Relaxed structures: Fm-3m Al(110) on P3121 BiPO4(10-10)

12 cells of Al(110) on 3 of BiPO4(10-10), with [1-1-1] along [1-210]; the film is strained by +0.9% and −0.8% in the plane and +0.3% along its normal. The learned potential PET-MAD placed the film on the substrate, for up to three pairs of terminations. DFT then relaxed up to 6 Å on each side of the interface, with the rest of the substrate held and the rest of the film rigid, and the same atoms of each slab alone.

The interface (Al108Bi27O108P27), relaxed in r2SCAN+rVV10:
270
Lattice="0 6.9527 0 -19.3316 0 0 0 0 44.8" pbc="T T F"
O -16.178 1.684 7.156
O -9.734 1.684 7.156
O -3.29 1.684 7.156
O -14.176 0.03 7.447
O -7.732 0.03 7.447
O -1.288 0.03 7.447
P -15.044 1.018 8.139
P -8.6 1.018 8.139
P -2.156 1.018 8.139
Bi -17.861 1.079 8.332
Bi -11.417 1.079 8.332
Bi -4.973 1.079 8.332
O -14.105 2.149 8.697
O -7.661 2.149 8.697
O -1.217 2.149 8.697
O -16.125 4.657 9.192
O -9.681 4.657 9.192
O -3.237 4.657 9.192
O -15.983 0.53 9.32
O -9.539 0.53 9.32
O -3.095 0.53 9.32
O -18.079 2.926 9.424
O -11.636 2.926 9.424
O -5.192 2.926 9.424
Bi -14.087 3.725 10.162
Bi -7.643 3.725 10.162
Bi -1.199 3.725 10.162
P -17.052 3.914 10.164
P -10.609 3.914 10.164
P -4.165 3.914 10.164
O -16.057 3.067 11.041
O -9.613 3.067 11.041
O -3.169 3.067 11.041
O -17.977 4.789 11.031
O -11.534 4.789 11.031
O -5.09 4.789 11.031
O -13.709 1.936 11.525
O -7.265 1.936 11.525
O -0.821 1.936 11.525
O -13.999 4.829 12.38
O -7.555 4.829 12.38
O -1.111 4.829 12.38
O -18.516 0.257 12.46
O -12.072 0.257 12.46
O -5.628 0.257 12.46
P -12.888 1.528 12.768
P -6.444 1.528 12.768
P 0 1.528 12.768
Bi -16.11 1.666 13.008
Bi -9.666 1.666 13.008
Bi -3.222 1.666 13.008
O -18.304 2.611 13.143
O -11.86 2.611 13.143
O -5.416 2.611 13.143
O -16.063 6.088 13.123
O -9.619 6.088 13.123
O -3.175 6.088 13.123
Bi -18.258 5.143 13.258
Bi -11.814 5.143 13.258
Bi -5.37 5.143 13.258
P -15.036 5.004 13.498
P -8.592 5.004 13.498
P -2.148 5.004 13.498
O -15.878 3.75 13.776
O -9.434 3.75 13.776
O -2.99 3.75 13.776
O -13.915 1.31 13.894
O -7.471 1.31 13.894
O -1.028 1.31 13.894
O -14.194 5.39 14.723
O -7.75 5.39 14.723
O -1.306 5.39 14.723
O -16.342 1.289 15.197
O -9.898 1.289 15.197
O -3.454 1.289 15.197
O -18.211 6.508 15.392
O -11.767 6.508 15.392
O -5.323 6.508 15.392
Bi -13.962 0.144 16.143
Bi -7.518 0.144 16.143
Bi -1.074 0.144 16.143
P -17.184 0.421 16.143
P -10.74 0.421 16.143
P -4.296 0.421 16.143
O -16.156 6.508 16.895
O -9.712 6.508 16.895
O -3.268 6.508 16.895
O -18.026 1.289 17.09
O -11.582 1.289 17.09
O -5.138 1.289 17.09
O -13.73 5.39 17.565
O -7.286 5.39 17.565
O -0.842 5.39 17.565
O -14.008 1.31 18.393
O -7.564 1.31 18.393
O -1.12 1.31 18.393
O -18.49 3.75 18.511
O -12.046 3.75 18.511
O -5.602 3.75 18.511
P -12.888 5.004 18.789
P -6.444 5.004 18.789
P 0 5.004 18.789
Bi -16.11 5.143 19.029
Bi -9.666 5.143 19.029
Bi -3.222 5.143 19.029
O -16.063 2.611 19.144
O -9.619 2.611 19.144
O -3.175 2.611 19.144
O -18.304 6.088 19.164
O -11.86 6.088 19.164
O -5.416 6.088 19.164
Bi -18.258 1.666 19.279
Bi -11.814 1.666 19.279
Bi -5.37 1.666 19.279
P -15.024 1.534 19.521
P -8.589 1.547 19.517
P -2.151 1.531 19.506
O -15.856 0.28 19.837
O -9.375 0.274 19.846
O -2.989 0.278 19.793
O -13.922 4.775 19.92
O -7.487 4.796 19.916
O -1.04 4.761 19.906
O -14.079 1.953 20.663
O -7.736 2.048 20.706
O -1.286 1.957 20.706
O -11.758 3.206 21.248
O -16.415 4.707 21.174
O -3.389 4.75 21.192
O -9.754 4.773 21.208
O -5.545 3.434 21.49
O -18.339 3.063 21.619
Bi -13.892 3.56 22.131
Bi -7.692 3.7 22.11
P -10.903 4.182 22.101
Bi -1.212 3.466 22.237
P -17.043 3.7 22.183
P -4.333 4.063 22.227
O -16.015 2.603 22.461
O -5.979 0.685 22.681
O -11.811 5.193 22.711
O -19.229 6.506 22.728
O -3.466 2.913 22.783
O -12.977 1.653 23.12
O -10.066 3.351 23.112
O -14.461 6.436 23.145
Bi -3.84 0.345 23.284
O -4.769 5.07 23.277
O -1.413 1.552 23.361
O -8.127 1.735 23.353
O -17.33 4.502 23.465
Bi -16.791 6.653 23.619
Bi -10.449 1.181 23.674
P -0.622 0.307 23.797
P -13.699 0.543 23.928
P -6.893 0.97 23.869
O -1.676 6.325 24.512
O -7.353 6.628 24.571
O -14.756 1.262 24.808
O -12.551 6.887 24.77
O -18.95 0.827 24.869
O -6.205 1.91 24.883
Al -4.769 1.477 25.895
Al -7.084 6.075 26.283
Al -2.067 6.132 26.305
Al -10.17 1.639 26.45
Al -0.212 1.59 26.431
Al -3.631 3.875 26.444
Al -11.976 6.255 26.371
Al -14.915 1.642 26.536
Al -18.18 3.9 26.514
Al -13.378 3.925 26.549
Al -8.568 3.854 26.507
Al -16.643 6.151 26.478
Al -4.578 6.244 27.595
Al -2.719 1.513 27.692
Al -6.096 3.853 27.731
Al -9.436 6.224 27.715
Al -7.726 1.539 27.78
Al -15.797 3.895 27.844
Al -10.97 3.941 27.814
Al -1.273 3.868 27.781
Al -19.055 6.177 27.845
Al -17.312 1.562 27.865
Al -12.539 1.602 27.863
Al -14.241 6.224 27.875
Al -5.268 1.562 29.063
Al -3.697 3.866 29.145
Al -6.954 6.182 29.143
Al -10.12 1.582 29.212
Al -0.46 1.562 29.214
Al -18.225 3.868 29.222
Al -13.377 3.902 29.227
Al -8.533 3.906 29.195
Al -16.625 6.191 29.242
Al -11.773 6.214 29.209
Al -2.144 6.173 29.171
Al -14.965 1.579 29.273
Al -2.914 1.562 30.535
Al -6.11 3.873 30.547
Al -4.54 6.195 30.506
Al -17.41 1.561 30.601
Al -12.548 1.577 30.599
Al -7.705 1.566 30.55
Al -15.795 3.885 30.601
Al -10.954 3.892 30.584
Al -1.311 3.876 30.577
Al -19.04 6.191 30.585
Al -14.187 6.201 30.599
Al -9.331 6.205 30.553
Al -14.987 1.561 31.957
Al -10.154 1.561 31.957
Al -5.321 1.561 31.957
Al -0.488 1.561 31.957
Al -18.209 3.879 31.957
Al -13.376 3.879 31.957
Al -8.543 3.879 31.957
Al -3.71 3.879 31.957
Al -16.598 6.196 31.957
Al -11.765 6.196 31.957
Al -6.932 6.196 31.957
Al -2.099 6.196 31.957
Al -17.403 1.558 33.395
Al -12.57 1.558 33.395
Al -7.737 1.558 33.395
Al -2.904 1.558 33.395
Al -15.792 3.876 33.395
Al -10.959 3.876 33.395
Al -6.126 3.876 33.395
Al -1.293 3.876 33.395
Al -19.014 6.194 33.395
Al -14.181 6.194 33.395
Al -9.348 6.194 33.395
Al -4.515 6.194 33.395
Al -14.988 1.556 34.767
Al -10.155 1.556 34.767
Al -5.322 1.556 34.767
Al -0.489 1.556 34.767
Al -18.209 3.874 34.767
Al -13.377 3.874 34.767
Al -8.544 3.874 34.767
Al -3.711 3.874 34.767
Al -16.599 6.191 34.767
Al -11.766 6.191 34.767
Al -6.933 6.191 34.767
Al -2.1 6.191 34.767
Al -17.405 1.554 36.241
Al -12.572 1.554 36.241
Al -7.739 1.554 36.241
Al -2.906 1.554 36.241
Al -15.794 3.871 36.241
Al -10.961 3.871 36.241
Al -6.128 3.871 36.241
Al -1.295 3.871 36.241
Al -19.016 6.189 36.241
Al -14.183 6.189 36.241
Al -9.35 6.189 36.241
Al -4.517 6.189 36.241
Al -14.993 1.553 37.56
Al -10.16 1.553 37.56
Al -5.327 1.553 37.56
Al -0.494 1.553 37.56
Al -18.215 3.87 37.56
Al -13.382 3.87 37.56
Al -8.549 3.87 37.56
Al -3.716 3.87 37.56
Al -16.604 6.188 37.56
Al -11.771 6.188 37.56
Al -6.938 6.188 37.56
Al -2.105 6.188 37.56

The strained slab of Fm-3m Al(110) alone (Al108), relaxed in r2SCAN+rVV10:
108
Lattice="0 6.9527 0 -19.3316 0 0 0 0 25.6" pbc="T T F"
Al -15.008 1.57 7.27
Al -10.175 1.57 7.27
Al -5.342 1.57 7.27
Al -0.509 1.57 7.27
Al -18.23 3.887 7.27
Al -13.397 3.887 7.27
Al -8.564 3.888 7.27
Al -3.731 3.887 7.27
Al -16.619 6.205 7.27
Al -11.786 6.205 7.27
Al -6.953 6.205 7.27
Al -2.12 6.205 7.27
Al -17.424 1.569 8.621
Al -12.592 1.57 8.621
Al -7.759 1.57 8.621
Al -2.926 1.569 8.621
Al -15.813 3.887 8.621
Al -10.981 3.887 8.621
Al -6.148 3.887 8.621
Al -1.315 3.887 8.621
Al -19.035 6.205 8.621
Al -14.203 6.205 8.621
Al -9.37 6.205 8.621
Al -4.537 6.205 8.621
Al -15.008 1.57 10.014
Al -10.175 1.57 10.014
Al -5.342 1.57 10.014
Al -0.509 1.57 10.014
Al -18.23 3.887 10.014
Al -13.397 3.887 10.014
Al -8.564 3.888 10.014
Al -3.731 3.887 10.014
Al -16.619 6.205 10.014
Al -11.786 6.205 10.014
Al -6.953 6.205 10.014
Al -2.12 6.205 10.014
Al -17.424 1.57 11.395
Al -12.591 1.57 11.395
Al -7.758 1.57 11.395
Al -2.925 1.57 11.395
Al -15.813 3.888 11.395
Al -10.98 3.888 11.395
Al -6.147 3.888 11.395
Al -1.315 3.888 11.395
Al -19.035 6.205 11.395
Al -14.202 6.205 11.395
Al -9.369 6.205 11.395
Al -4.537 6.205 11.395
Al -15.007 1.571 12.79
Al -10.174 1.571 12.79
Al -5.341 1.571 12.79
Al -0.509 1.571 12.79
Al -18.229 3.888 12.79
Al -13.396 3.888 12.79
Al -8.563 3.888 12.79
Al -3.731 3.888 12.79
Al -16.618 6.206 12.79
Al -11.785 6.206 12.79
Al -6.952 6.206 12.79
Al -2.119 6.206 12.79
Al -17.423 1.568 14.228
Al -12.59 1.568 14.228
Al -7.757 1.568 14.228
Al -2.924 1.568 14.228
Al -15.812 3.885 14.228
Al -10.979 3.885 14.228
Al -6.146 3.885 14.228
Al -1.313 3.885 14.228
Al -19.034 6.203 14.228
Al -14.201 6.203 14.228
Al -9.368 6.203 14.228
Al -4.535 6.203 14.228
Al -15.008 1.566 15.6
Al -10.175 1.566 15.6
Al -5.342 1.566 15.6
Al -0.509 1.566 15.6
Al -18.23 3.883 15.6
Al -13.397 3.883 15.6
Al -8.564 3.883 15.6
Al -3.731 3.883 15.6
Al -16.619 6.201 15.6
Al -11.786 6.201 15.6
Al -6.953 6.201 15.6
Al -2.12 6.201 15.6
Al -17.425 1.563 17.073
Al -12.592 1.563 17.073
Al -7.76 1.563 17.073
Al -2.927 1.563 17.073
Al -15.815 3.881 17.073
Al -10.982 3.881 17.073
Al -6.149 3.881 17.073
Al -1.316 3.881 17.073
Al -19.036 6.198 17.073
Al -14.204 6.198 17.073
Al -9.371 6.198 17.073
Al -4.538 6.198 17.073
Al -15.013 1.562 18.393
Al -10.18 1.562 18.393
Al -5.347 1.562 18.393
Al -0.515 1.562 18.393
Al -18.235 3.88 18.393
Al -13.402 3.88 18.393
Al -8.569 3.88 18.393
Al -3.736 3.88 18.393
Al -16.624 6.197 18.393
Al -11.791 6.197 18.393
Al -6.958 6.197 18.393
Al -2.126 6.197 18.393
